Relaxed point defects in Sr3B2O6 (R-3c)

Each is one defect in a periodic cell, named by the atoms that it adds and removes. Nearby atoms may have rearranged, and its site needn't be the most stable one. Unless it was free, the lattice is the bulk crystal's, which may come from another functional.

One O vacancy (B16O47Sr24, charge +2), loosely relaxed in r2SCAN:
87
Lattice="0 10.4555 4.178 9.0547 -5.2278 4.178 9.0547 5.2278 -4.178" pbc="T T T"
O 8.681 3.98 -2.428
B 8.723 5.232 -2.392
O 8.614 6.477 -2.427
Sr 7.438 2.365 -0.91
Sr 12.374 5.178 -0.932
Sr 7.441 8.091 -0.886
O 3.148 2.794 -0.774
O 5.312 3.855 -0.838
O 9.755 9.2 -0.775
O 9.907 11.599 -0.789
O 14.129 1.294 -0.747
B 13.508 2.534 -0.653
O 12.124 2.636 -0.748
B 4.533 2.706 -0.724
B 9.139 10.444 -0.705
O 5.138 1.46 -0.615
O 7.759 10.543 -0.601
O 14.281 3.68 -0.521
O 10.385 5.15 0.523
O 8.252 4.063 0.735
B 9.006 5.226 0.676
O 8.385 6.465 0.757
Sr 1.367 2.826 0.93
Sr 15.015 -0.201 0.967
Sr 6.161 -0.139 0.997
Sr 6.093 5.381 0.987
Sr 15.169 5.411 1.033
Sr 10.634 7.661 1
Sr 5.875 10.44 1.01
Sr 10.702 13.084 0.963
Sr 10.366 2.636 1.055
O 10.476 0.091 1.312
O 3.88 6.574 1.332
O 12.776 9.027 1.286
O 8.465 -1.231 1.434
B 9.086 0.011 1.395
O 8.319 1.173 1.383
O 12.921 6.615 1.378
B 4.515 7.813 1.399
O 5.902 7.89 1.401
B 13.542 7.865 1.378
O 14.925 7.959 1.424
O 3.759 8.98 1.413
O 14.426 1.533 2.618
O 3.156 2.38 2.563
B 4.546 2.501 2.611
O 12.271 2.606 2.603
O 5.143 3.75 2.555
O 9.727 9.24 2.647
O 9.579 11.637 2.592
B 13.652 2.693 2.654
B 8.962 10.396 2.66
O 5.328 1.362 2.786
O 14.263 3.933 2.812
O 7.579 10.325 2.808
Sr 16.781 7.776 3.03
Sr 3.029 10.669 2.997
Sr 7.386 -2.702 3.072
Sr 12.264 0.124 3.086
Sr 7.442 2.806 3.13
Sr 3.028 4.995 3.121
Sr 7.725 7.772 3.15
Sr 11.857 10.557 3.089
Sr 11.982 5.068 3.152
O 9.707 3.968 3.578
O 9.829 6.369 3.631
B 9.072 5.204 3.669
O 7.684 5.276 3.742
O 10.386 0 4.674
O 3.791 6.724 4.731
O 12.954 9.019 4.686
O 8.26 -1.125 4.776
B 9.001 0.055 4.757
O 14.999 7.746 4.78
B 13.604 7.795 4.762
B 4.507 7.908 4.82
O 8.37 1.284 4.89
O 12.857 6.631 4.886
O 5.892 7.846 4.901
O 3.84 9.15 4.881
Sr 10.638 2.444 5.324
Sr 10.678 8.001 5.296
Sr 5.828 5.271 5.369
O 9.85 4.089 7.227
B 9.078 5.248 7.219
O 9.705 6.491 7.222
O 7.686 5.163 7.281

One O vacancy (B16O47Sr24, charge +1, atomic moments summing to 0.4 μB), loosely relaxed in r2SCAN:
87
Lattice="0 10.4555 4.178 9.0547 -5.2278 4.178 9.0547 5.2278 -4.178" pbc="T T T"
O 8.494 3.98 -2.637
B 8.973 5.214 -2.578
O 8.395 6.403 -2.621
Sr 7.451 2.41 -0.977
Sr 12.318 5.184 -0.971
Sr 7.447 8.045 -0.979
O 5.301 3.821 -0.759
O 14.176 1.335 -0.707
O 3.143 2.746 -0.709
B 4.53 2.665 -0.68
O 12.154 2.654 -0.697
O 9.727 9.208 -0.721
B 9.106 10.451 -0.678
O 9.867 11.614 -0.736
O 5.153 1.424 -0.63
B 13.541 2.571 -0.642
O 14.307 3.728 -0.582
O 7.722 10.537 -0.628
O 10.434 5.151 0.65
O 8.285 4.065 0.698
B 9.045 5.228 0.675
O 8.42 6.469 0.715
Sr 15.15 -0.178 1.025
Sr 6.148 -0.148 1.016
Sr 1.326 2.696 0.989
Sr 6.121 5.386 1.01
Sr 15.172 5.4 1.045
Sr 10.649 7.677 1.025
Sr 5.87 10.438 1.007
Sr 10.657 13.169 0.991
Sr 10.378 2.623 1.062
O 12.799 9.031 1.336
O 8.445 -1.233 1.444
B 9.068 0.009 1.425
O 10.457 0.088 1.365
O 8.305 1.172 1.409
O 3.894 6.577 1.374
O 12.94 6.623 1.41
B 4.526 7.817 1.417
O 5.913 7.897 1.411
B 13.564 7.868 1.404
O 14.95 7.955 1.415
O 3.768 8.982 1.413
O 3.138 2.44 2.647
O 5.143 3.783 2.626
O 14.376 1.499 2.684
B 4.529 2.542 2.663
O 12.223 2.579 2.687
B 13.609 2.66 2.699
O 9.77 9.265 2.704
B 9.006 10.424 2.694
O 9.632 11.664 2.659
O 5.3 1.389 2.783
O 14.232 3.901 2.792
O 7.619 10.351 2.782
Sr 3.009 10.657 3.01
Sr 7.417 -2.736 3.11
Sr 12.266 0.067 3.107
Sr 7.439 2.786 3.139
Sr 2.982 5.027 3.127
Sr 11.967 5.069 3.135
Sr 7.721 7.812 3.146
Sr 16.784 7.808 3.071
Sr 11.919 10.593 3.118
O 9.68 3.975 3.572
B 9.051 5.215 3.619
O 7.662 5.291 3.625
O 9.81 6.379 3.602
O 10.408 -0.059 4.75
O 8.267 -1.154 4.821
B 9.022 0.015 4.792
O 3.759 6.724 4.784
O 14.986 7.749 4.799
B 13.596 7.818 4.792
B 4.494 7.899 4.822
O 12.967 9.055 4.765
O 8.4 1.256 4.868
O 12.839 6.652 4.873
O 5.882 7.829 4.865
O 3.843 9.144 4.872
Sr 10.652 2.434 5.284
Sr 5.835 5.275 5.313
Sr 10.672 8.015 5.265
O 9.85 4.083 7.072
O 7.689 5.162 7.066
B 9.078 5.243 7.056
O 9.708 6.486 7.081

One Sr vacancy (B16O48Sr23, charge -2), relaxed in r2SCAN:
87
Lattice="0 10.4555 4.178 9.0547 -5.2278 4.178 9.0547 5.2278 -4.178" pbc="T T T"
O 10.4 5.322 -3.025
B 9.048 5.217 -2.825
O 8.265 6.377 -2.761
O 8.431 3.964 -2.733
Sr 7.452 8.046 -1.096
Sr 7.447 2.407 -0.998
O 12.231 2.612 -0.757
O 14.41 3.701 -0.798
O 14.243 1.32 -0.681
B 13.609 2.581 -0.736
O 9.712 9.213 -0.678
O 5.142 1.386 -0.586
B 4.519 2.625 -0.586
O 3.131 2.715 -0.587
O 5.282 3.787 -0.65
O 7.709 10.529 -0.55
B 9.093 10.457 -0.592
O 9.854 11.624 -0.611
O 8.433 6.49 0.641
O 8.269 4.079 0.667
B 9.053 5.239 0.731
Sr 10.429 2.659 0.903
O 10.405 5.135 0.932
Sr 14.967 5.429 0.85
Sr 10.814 7.57 0.89
Sr 6.138 5.41 1.035
Sr 5.826 10.46 1.047
Sr 15.194 -0.189 1.051
Sr 5.91 -0.196 1.232
Sr 1.375 2.572 1.181
Sr 10.813 13.345 1.194
O 3.726 9.004 1.296
O 8.371 -1.2 1.446
B 8.995 0.041 1.427
O 10.389 0.108 1.441
O 8.24 1.202 1.353
O 3.877 6.602 1.382
B 4.492 7.852 1.376
O 5.88 7.932 1.393
O 12.877 9.061 1.443
O 15.025 7.972 1.503
B 13.642 7.913 1.606
O 13.017 6.708 1.8
O 7.709 10.382 2.64
O 14.335 1.44 2.731
O 12.184 2.514 2.675
B 13.571 2.603 2.67
O 14.194 3.842 2.668
O 9.855 9.287 2.698
B 9.093 10.454 2.679
O 3.171 2.614 2.845
B 4.548 2.644 2.821
O 5.187 3.902 2.762
O 9.713 11.698 2.764
O 5.345 1.52 2.886
Sr 12.233 -0.003 3.133
Sr 7.478 2.809 3.101
Sr 2.947 5.079 3.147
Sr 7.766 7.87 3.061
Sr 12 10.602 3.111
Sr 2.882 10.65 3.099
Sr 7.485 -2.814 3.168
Sr 11.936 5.037 3.166
Sr 16.821 7.813 3.195
O 7.665 5.332 3.475
O 9.656 4.002 3.642
B 9.048 5.248 3.587
O 9.801 6.407 3.591
O 3.96 8.976 4.464
B 4.585 7.771 4.655
O 10.388 -0.107 4.824
B 8.994 -0.039 4.839
O 8.371 1.201 4.821
O 3.82 6.623 4.82
O 5.968 7.712 4.754
O 8.24 -1.2 4.913
B 13.545 7.832 4.884
O 14.933 7.752 4.86
O 12.93 9.082 4.879
O 12.779 6.681 4.968
Sr 10.614 2.407 5.245
Sr 5.888 5.227 5.22
Sr 10.612 8.047 5.197
O 9.802 4.048 6.849
O 9.656 6.451 6.799
B 9.047 5.206 6.853
O 7.664 5.122 6.964

One Sr vacancy (B16O48Sr23, charge -1, atomic moments summing to 0.9 μB), loosely relaxed in r2SCAN:
87
Lattice="0 10.4555 4.178 9.0547 -5.2278 4.178 9.0547 5.2278 -4.178" pbc="T T T"
O 10.4 5.331 -3.028
B 9.047 5.228 -2.831
O 8.262 6.388 -2.778
O 8.43 3.976 -2.733
Sr 7.45 8.031 -1.09
Sr 7.452 2.422 -1.002
O 12.228 2.658 -0.763
O 14.392 3.734 -0.798
B 13.594 2.612 -0.726
O 5.282 3.788 -0.667
O 9.718 9.209 -0.682
O 5.144 1.388 -0.584
O 14.235 1.377 -0.649
B 4.518 2.626 -0.593
O 3.131 2.715 -0.586
O 7.707 10.525 -0.573
B 9.092 10.451 -0.602
O 9.855 11.618 -0.615
O 8.432 6.48 0.64
O 8.265 4.068 0.682
B 9.05 5.228 0.737
Sr 10.416 2.654 0.923
O 10.403 5.127 0.935
Sr 15.005 5.435 0.917
Sr 10.793 7.558 0.917
Sr 6.134 5.417 1.01
Sr 5.824 10.454 1.044
Sr 15.191 -0.186 1.078
Sr 5.949 -0.207 1.168
Sr 1.362 2.575 1.167
Sr 10.792 13.356 1.161
O 3.729 9.001 1.301
O 8.372 -1.205 1.446
B 8.999 0.033 1.429
O 10.389 0.106 1.433
O 8.24 1.192 1.365
O 3.882 6.598 1.422
B 4.496 7.85 1.394
O 5.884 7.932 1.402
O 12.878 9.064 1.417
O 15.023 7.971 1.482
B 13.64 7.913 1.591
O 13.015 6.712 1.795
O 12.183 2.509 2.676
B 13.57 2.599 2.679
O 14.197 3.836 2.665
O 5.182 3.852 2.738
O 9.856 9.292 2.698
O 7.709 10.385 2.656
B 9.093 10.459 2.685
O 14.334 1.437 2.754
B 4.541 2.617 2.815
O 9.718 11.702 2.763
O 5.335 1.491 2.886
O 3.175 2.574 2.85
Sr 12.228 -0.002 3.13
Sr 7.518 2.804 3.102
Sr 7.758 7.863 3.065
Sr 2.882 10.648 3.093
Sr 11.991 10.59 3.095
Sr 7.521 -2.808 3.161
Sr 11.938 5.029 3.172
Sr 2.938 5.092 3.167
Sr 16.821 7.819 3.195
O 7.657 5.328 3.471
O 9.648 4.002 3.646
B 9.041 5.249 3.584
O 9.796 6.404 3.582
O 3.96 8.972 4.473
B 4.583 7.77 4.674
O 10.389 -0.108 4.825
B 9 -0.033 4.831
O 8.373 1.205 4.815
O 3.821 6.62 4.85
O 5.967 7.712 4.782
O 12.935 9.086 4.845
O 8.239 -1.19 4.896
B 13.55 7.834 4.869
O 14.937 7.752 4.858
O 12.783 6.684 4.961
Sr 10.624 2.415 5.249
Sr 5.907 5.228 5.216
Sr 10.621 8.04 5.192
O 9.649 6.453 6.793
O 9.795 4.05 6.858
B 9.04 5.206 6.855
O 7.656 5.129 6.967

One B vacancy (B15O48Sr24, charge -3), loosely relaxed in r2SCAN:
87
Lattice="0 10.4555 4.178 9.0547 -5.2278 4.178 9.0547 5.2278 -4.178" pbc="T T T"
Sr 7.512 2.397 -0.906
Sr 12.278 5.31 -0.907
Sr 7.37 7.98 -0.905
O 5.188 1.336 -0.789
O 14.357 3.825 -0.79
O 7.619 10.521 -0.788
O 14.208 1.415 -0.592
B 4.554 2.577 -0.633
O 3.177 2.671 -0.592
B 13.601 2.654 -0.632
O 12.218 2.755 -0.57
O 5.332 3.726 -0.573
O 9.615 9.203 -0.571
B 9.01 10.452 -0.632
O 9.78 11.597 -0.592
B 9.055 5.229 0.741
O 8.291 4.072 0.763
O 10.439 5.145 0.762
O 8.434 6.469 0.762
Sr 5.954 -0.267 1.052
Sr 15.487 -0.17 1.097
Sr 1.166 2.354 1.096
Sr 10.353 2.559 1.083
Sr 15.364 5.29 1.051
Sr 6.095 5.436 1.081
Sr 10.718 7.684 1.082
Sr 5.846 10.664 1.055
Sr 10.514 13.497 1.097
O 8.295 -1.261 1.258
O 2.052 0.155 1.295
O 16.946 1.7 1.29
O 15.053 7.814 1.258
O 3.817 9.131 1.26
O 8.165 13.825 1.293
O 8.15 1.13 1.443
O 13.055 6.492 1.443
O 5.96 8.06 1.443
B 8.908 -0.032 1.473
B 13.682 7.73 1.473
B 4.574 7.985 1.474
O 10.279 0.051 1.634
O 3.962 6.757 1.637
O 12.925 8.875 1.636
O 5.224 1.537 2.617
O 14.165 3.757 2.617
O 7.773 10.389 2.619
O 12.154 2.458 2.781
B 13.548 2.525 2.767
B 4.466 2.687 2.767
O 5.104 3.929 2.78
O 9.904 9.297 2.779
B 9.148 10.471 2.766
O 14.284 1.366 2.966
O 3.094 2.63 2.966
O 9.785 11.687 2.965
Sr 12.265 -0.105 3.085
Sr 7.418 2.772 3.148
Sr 11.999 5.036 3.149
Sr 2.826 5.117 3.081
Sr 12.071 10.678 3.084
Sr 7.442 -2.81 3.188
Sr 16.821 7.849 3.184
Sr 7.745 7.872 3.152
Sr 2.9 10.643 3.191
O 9.689 3.996 3.522
B 9.055 5.229 3.54
O 7.669 5.297 3.521
O 9.806 6.396 3.52
O 8.485 -0.972 4.372
O 14.706 7.833 4.369
O 3.971 8.821 4.372
B 9.231 0.115 4.688
B 4.539 7.631 4.688
B 13.392 7.936 4.687
O 8.588 1.351 4.808
O 12.643 6.761 4.808
O 5.931 7.57 4.808
O 10.597 0.006 4.947
O 3.762 6.502 4.947
O 12.802 9.174 4.946
Sr 10.733 2.511 5.232
Sr 5.87 5.131 5.234
Sr 10.561 8.036 5.234
O 9.832 4.08 6.899
O 7.67 5.129 6.9
B 9.054 5.228 6.906
O 9.661 6.475 6.898

One interstitial O atom (B16O49Sr24, charge -2), loosely relaxed in r2SCAN:
89
Lattice="0 10.4555 4.178 9.0547 -5.2278 4.178 9.0547 5.2278 -4.178" pbc="T T T"
O 8.262 6.41 -2.757
O 8.418 4.018 -2.71
B 9.035 5.254 -2.716
O 10.423 5.339 -2.731
Sr 7.36 2.452 -1.071
Sr 12.295 5.288 -1.024
Sr 7.437 8.006 -1.042
O 3.084 2.741 -0.651
O 12.178 2.721 -0.665
O 14.343 3.789 -0.683
O 9.678 9.21 -0.7
O 7.654 10.497 -0.665
O 14.183 1.391 -0.62
B 4.475 2.647 -0.593
B 13.564 2.633 -0.639
O 5.232 3.816 -0.598
B 9.039 10.447 -0.648
O 9.782 11.616 -0.638
O 5.093 1.414 -0.509
O 8.268 4.081 0.639
B 9.036 5.241 0.618
O 10.414 5.159 0.617
O 8.418 6.487 0.65
Sr 6.136 -0.162 1.041
Sr 1.295 2.622 1.035
Sr 10.734 7.695 1.006
Sr 5.813 10.462 1.032
Sr 10.623 13.258 1.036
Sr 15.12 -0.239 1.07
Sr 10.351 2.646 1.054
Sr 6.133 5.392 1.064
Sr 15.173 5.422 1.053
O 12.938 6.519 1.098
O 15.05 7.909 1.166
O 8.454 -1.264 1.416
O 10.46 0.075 1.431
O 3.892 6.577 1.397
B 9.071 -0.018 1.464
O 8.308 1.139 1.497
B 4.525 7.816 1.466
O 5.913 7.895 1.463
O 3.765 8.966 1.484
O 12.841 8.944 1.558
B 13.649 7.71 1.702
O 5.281 1.508 2.612
O 14.326 1.455 2.75
O 3.128 2.592 2.672
O 12.192 2.573 2.742
B 13.576 2.627 2.734
B 4.518 2.658 2.685
O 5.131 3.91 2.746
O 9.781 9.329 2.669
B 9.016 10.483 2.722
O 14.226 3.853 2.764
O 7.624 10.388 2.791
O 9.635 11.725 2.759
Sr 7.42 -2.807 3.113
Sr 2.896 5.066 3.111
Sr 12.099 5.228 3.105
O 13.869 7.258 3.132
Sr 11.971 10.587 3.131
Sr 2.932 10.66 3.099
Sr 12.258 0.024 3.156
Sr 7.407 2.783 3.182
Sr 16.596 7.793 3.153
Sr 7.767 7.854 3.154
O 9.718 4.014 3.502
O 7.703 5.328 3.516
B 9.095 5.251 3.525
O 9.849 6.423 3.511
B 13.644 7.699 4.562
O 12.986 9.018 4.702
O 8.301 -1.164 4.79
B 9.062 -0.002 4.807
O 8.446 1.233 4.828
O 3.747 6.672 4.818
O 5.909 7.737 4.848
B 4.521 7.828 4.81
O 3.901 9.068 4.81
O 10.451 -0.074 4.858
O 12.781 6.586 5.125
O 15.04 7.726 5.147
Sr 10.643 2.478 5.221
Sr 5.784 5.136 5.18
Sr 10.762 7.995 5.273
O 7.618 5.122 6.935
B 9.009 5.189 6.924
O 9.635 6.434 6.932
O 9.769 4.03 6.953

One interstitial O atom (B16O49Sr24, charge -1, atomic moments summing to 0.9 μB), loosely relaxed in r2SCAN:
89
Lattice="0 10.4555 4.178 9.0547 -5.2278 4.178 9.0547 5.2278 -4.178" pbc="T T T"
O 8.275 6.397 -2.753
O 8.424 4 -2.745
B 9.043 5.238 -2.726
O 10.432 5.323 -2.734
Sr 7.383 2.457 -1.069
Sr 12.279 5.272 -1.023
Sr 7.439 8.002 -1.046
O 3.096 2.715 -0.676
O 12.178 2.72 -0.68
O 14.338 3.795 -0.67
O 9.677 9.212 -0.681
O 7.66 10.516 -0.666
O 5.108 1.393 -0.569
O 14.186 1.395 -0.638
B 4.486 2.628 -0.616
B 13.565 2.636 -0.645
O 5.243 3.797 -0.611
B 9.047 10.45 -0.641
O 9.798 11.618 -0.634
O 8.274 4.07 0.648
B 9.041 5.23 0.636
O 10.424 5.148 0.66
O 8.422 6.475 0.655
Sr 6.124 -0.159 1.044
Sr 1.303 2.612 1.034
Sr 10.355 2.616 1.022
Sr 10.697 7.694 1.023
Sr 5.823 10.45 1.029
Sr 15.138 -0.195 1.056
Sr 6.133 5.394 1.062
Sr 15.182 5.402 1.06
Sr 10.655 13.25 1.065
O 12.924 6.537 1.189
O 15.025 7.912 1.25
O 8.435 -1.256 1.415
O 10.444 0.076 1.433
O 3.895 6.584 1.411
O 5.91 7.903 1.449
O 3.758 8.981 1.442
B 9.056 -0.013 1.46
O 8.294 1.146 1.477
B 4.522 7.826 1.454
O 12.824 8.968 1.522
B 13.609 7.76 1.679
O 5.284 1.487 2.667
O 3.136 2.573 2.699
B 4.525 2.644 2.708
O 12.183 2.551 2.73
B 13.571 2.618 2.727
O 9.785 9.321 2.703
B 9.021 10.479 2.73
O 14.329 1.453 2.75
O 5.145 3.891 2.764
O 14.209 3.851 2.76
O 7.632 10.39 2.769
O 9.643 11.722 2.773
Sr 7.424 -2.8 3.116
Sr 12.26 0.014 3.139
Sr 2.908 5.065 3.128
Sr 12.009 5.103 3.098
O 13.873 7.319 3.132
Sr 2.928 10.634 3.11
Sr 11.974 10.603 3.134
Sr 7.422 2.778 3.167
Sr 7.747 7.85 3.153
Sr 16.727 7.819 3.161
O 9.694 4.003 3.518
B 9.068 5.243 3.535
O 7.68 5.318 3.516
O 9.833 6.407 3.515
B 13.627 7.767 4.585
O 12.972 9.05 4.742
O 8.296 -1.164 4.809
O 10.446 -0.08 4.849
B 9.057 -0.002 4.815
O 8.439 1.237 4.845
O 3.751 6.676 4.822
B 4.522 7.834 4.808
O 5.91 7.751 4.846
O 3.9 9.075 4.809
O 12.79 6.615 5.016
O 15.029 7.747 5.075
Sr 10.653 2.456 5.224
Sr 5.796 5.181 5.198
Sr 10.718 8.009 5.254
O 9.786 4.048 6.937
O 7.634 5.129 6.929
B 9.024 5.21 6.913
O 9.654 6.449 6.929

One interstitial Sr atom (B16O48Sr25, charge +2), loosely relaxed in r2SCAN:
89
Lattice="0 10.4555 4.178 9.0547 -5.2278 4.178 9.0547 5.2278 -4.178" pbc="T T T"
O 8.436 3.963 -2.813
B 9.058 5.211 -2.757
O 10.445 5.288 -2.767
O 8.293 6.37 -2.745
Sr 12.203 5.214 -1.076
Sr 7.485 2.492 -1.012
Sr 7.428 8.037 -1.045
O 14.339 3.704 -0.937
B 13.578 2.552 -0.79
O 14.214 1.32 -0.723
O 12.195 2.654 -0.75
O 5.316 3.793 -0.651
O 5.176 1.389 -0.631
B 4.547 2.639 -0.61
O 3.165 2.702 -0.63
O 9.632 9.249 -0.589
O 9.807 11.646 -0.583
B 9.044 10.493 -0.481
O 7.652 10.597 -0.333
Sr 15.237 5.356 0.422
O 8.304 4.053 0.676
O 10.456 5.13 0.723
B 9.064 5.216 0.666
O 8.442 6.458 0.656
Sr 6.163 -0.225 1.042
Sr 10.36 2.535 0.97
Sr 1.308 2.608 1.033
Sr 10.636 7.692 1
Sr 15.182 -0.138 1.09
Sr 6.137 5.4 1.055
Sr 10.735 13.209 1.118
B 13.544 7.881 1.349
O 12.799 9.025 1.324
O 3.909 6.613 1.353
O 12.95 6.612 1.364
B 4.527 7.852 1.362
O 5.923 7.945 1.355
O 3.777 9.028 1.357
O 10.439 0.064 1.489
O 8.288 1.142 1.547
O 14.939 7.902 1.488
O 8.432 -1.256 1.586
B 9.053 -0.016 1.564
Sr 5.846 10.387 1.668
O 14.159 3.898 2.423
B 13.551 2.641 2.57
O 5.259 1.437 2.719
O 14.334 1.51 2.678
O 3.107 2.518 2.738
B 4.491 2.607 2.697
O 12.17 2.556 2.672
O 5.126 3.835 2.716
O 9.855 9.258 2.812
O 9.709 11.674 2.837
B 9.107 10.425 2.879
O 7.728 10.342 3.026
Sr 7.452 2.83 3.09
Sr 11.745 4.97 3.063
Sr 2.898 5.069 3.09
Sr 14.572 6.118 3.132
Sr 7.772 7.771 3.088
Sr 11.998 10.579 3.133
Sr 7.483 -2.852 3.181
Sr 12.271 0.024 3.178
Sr 16.984 7.996 3.201
Sr 2.875 10.637 3.177
O 7.617 5.297 3.48
O 9.609 3.959 3.578
B 8.993 5.206 3.582
O 9.771 6.355 3.6
B 4.54 7.832 4.703
O 5.924 7.751 4.683
O 3.919 9.075 4.72
O 3.776 6.673 4.777
O 12.848 6.694 4.777
O 8.264 -1.159 4.912
O 10.425 -0.081 4.912
B 9.042 0.003 4.904
O 8.4 1.24 4.91
O 14.96 7.771 4.901
B 13.563 7.892 4.916
O 12.945 9.109 4.941
Sr 10.666 2.435 5.223
Sr 5.837 5.262 5.198
Sr 10.63 8.026 5.243
O 7.717 5.169 6.844
O 9.871 4.112 6.864
B 9.1 5.27 6.862
O 9.71 6.507 6.965

One interstitial Sr atom (B16O48Sr25, charge +1, atomic moments summing to 0.4 μB), loosely relaxed in r2SCAN:
89
Lattice="0 10.4555 4.178 9.0547 -5.2278 4.178 9.0547 5.2278 -4.178" pbc="T T T"
O 8.442 3.965 -2.808
O 10.448 5.29 -2.763
B 9.061 5.215 -2.749
O 8.295 6.371 -2.724
Sr 12.23 5.178 -1.071
Sr 7.475 2.47 -1.027
Sr 7.402 8.059 -1.04
O 14.342 3.697 -0.84
O 14.227 1.308 -0.67
B 13.591 2.543 -0.712
O 12.21 2.632 -0.678
O 5.302 3.851 -0.666
O 9.68 9.241 -0.662
O 9.854 11.649 -0.668
O 3.15 2.74 -0.612
B 4.535 2.696 -0.579
B 9.089 10.489 -0.601
O 5.169 1.467 -0.533
O 7.707 10.598 -0.522
Sr 15.249 5.387 0.454
O 8.444 6.459 0.623
O 8.299 4.054 0.669
O 10.451 5.125 0.716
B 9.061 5.218 0.653
Sr 6.135 -0.241 1.036
Sr 10.368 2.53 0.956
Sr 1.297 2.629 1.048
Sr 10.64 7.694 1
Sr 15.177 -0.136 1.11
Sr 6.136 5.416 1.057
Sr 10.718 13.185 1.101
O 3.893 6.591 1.348
B 4.501 7.838 1.327
O 5.897 7.929 1.284
O 3.717 8.995 1.306
O 12.819 9.005 1.348
O 8.285 1.139 1.445
O 12.945 6.597 1.426
B 13.555 7.854 1.408
O 8.429 -1.268 1.456
B 9.045 -0.023 1.474
O 10.431 0.059 1.462
O 14.951 7.878 1.547
Sr 5.723 10.332 1.781
O 14.138 3.884 2.385
B 13.533 2.64 2.557
O 5.261 1.434 2.75
O 14.312 1.509 2.674
B 4.495 2.598 2.716
O 12.149 2.559 2.672
O 5.135 3.828 2.718
O 3.113 2.509 2.753
O 9.889 9.279 2.762
B 9.154 10.458 2.8
O 9.775 11.7 2.816
O 7.786 10.403 2.874
Sr 7.466 2.819 3.013
Sr 7.46 -2.834 3.104
Sr 11.744 4.979 3.096
Sr 2.934 5.063 3.088
Sr 12.027 10.577 3.133
Sr 12.253 0.038 3.156
Sr 14.579 6.043 3.219
Sr 7.709 7.866 3.155
Sr 16.965 7.99 3.221
Sr 2.915 10.615 3.281
O 7.587 5.328 3.452
O 9.579 3.994 3.591
B 8.963 5.243 3.57
O 9.742 6.39 3.593
O 8.274 -1.157 4.825
B 9.049 0.005 4.816
O 8.42 1.248 4.788
O 3.77 6.638 4.812
O 12.832 6.708 4.82
B 4.534 7.804 4.846
O 10.428 -0.08 4.866
O 5.919 7.697 4.889
O 14.959 7.792 4.915
B 13.564 7.898 4.931
O 3.88 9.032 4.938
O 12.943 9.117 4.945
Sr 10.643 2.426 5.228
Sr 5.841 5.216 5.208
Sr 10.649 8.022 5.252
O 7.74 5.166 6.831
O 9.892 4.108 6.905
B 9.124 5.267 6.878
O 9.733 6.504 6.978

One interstitial B atom (B17O48Sr24, charge +3), loosely relaxed in r2SCAN:
89
Lattice="0 10.4555 4.178 9.0547 -5.2278 4.178 9.0547 5.2278 -4.178" pbc="T T T"
O 8.397 3.95 -2.643
B 9.038 5.179 -2.59
O 10.425 5.243 -2.561
O 8.282 6.346 -2.625
Sr 12.288 5.069 -0.975
Sr 7.519 7.982 -0.974
Sr 7.486 2.482 -0.925
O 5.161 1.471 -0.823
B 4.535 2.724 -0.817
O 3.15 2.779 -0.825
O 5.294 3.908 -0.828
O 14.245 1.23 -0.725
B 9.048 10.434 -0.653
O 7.652 10.506 -0.691
O 9.809 11.596 -0.693
B 13.637 2.479 -0.635
O 12.253 2.568 -0.604
O 14.399 3.635 -0.632
O 9.689 9.205 -0.62
Sr 15.47 5.33 0.67
O 8.343 4.071 0.817
O 8.49 6.474 0.784
Sr 10.356 2.517 0.894
B 9.103 5.231 0.868
Sr 6.156 -0.19 0.99
O 10.494 5.14 1.047
Sr 10.689 7.692 0.98
Sr 15.203 -0.151 1.103
Sr 1.363 2.517 1.071
Sr 10.622 13.21 1.061
Sr 6.164 5.388 1.16
Sr 5.963 10.503 1.177
O 3.924 6.669 1.334
B 4.526 7.923 1.346
B 13.787 7.886 1.346
O 15.13 7.939 1.29
O 5.914 8.006 1.253
O 12.904 8.894 1.324
O 8.273 1.182 1.411
O 3.748 9.091 1.409
O 8.411 -1.211 1.545
B 9.033 0.029 1.535
O 13.272 6.492 1.469
O 10.429 0.106 1.572
O 14.313 2.056 2.394
B 13.353 2.963 2.548
O 5.084 3.704 2.526
O 13.758 4.451 2.592
B 13.503 5.808 2.637
B 4.493 2.473 2.702
O 12.034 2.724 2.736
O 9.821 9.268 2.725
O 5.281 1.32 2.79
O 7.685 10.382 2.848
B 9.074 10.439 2.783
O 9.704 11.677 2.815
O 3.115 2.376 2.873
Sr 11.976 10.574 3.018
Sr 7.426 2.791 3.089
Sr 2.964 5.001 3.084
Sr 7.706 7.857 3.099
Sr 16.863 7.853 3.089
Sr 7.507 -2.853 3.172
Sr 12.254 0.175 3.255
Sr 2.948 10.59 3.348
Sr 11.294 4.862 3.531
O 7.383 5.36 3.476
O 13.307 6.456 3.839
B 8.684 5.268 3.919
O 9.497 6.393 3.982
O 9.234 4.02 4.179
B 13.746 7.803 4.36
O 12.837 8.763 4.492
O 8.597 1.141 4.689
O 15.04 7.809 4.711
O 8.444 -1.252 4.821
B 9.213 -0.094 4.808
O 3.744 6.658 4.828
B 4.503 7.829 4.838
O 5.886 7.774 4.788
O 3.876 9.068 4.95
O 10.588 -0.166 4.982
Sr 5.853 5.316 5.356
Sr 10.581 8.093 5.417
Sr 10.607 2.35 5.503
O 7.763 5.127 6.959
B 9.143 5.202 7.061
O 9.776 6.441 7.115
O 9.908 4.043 7.166
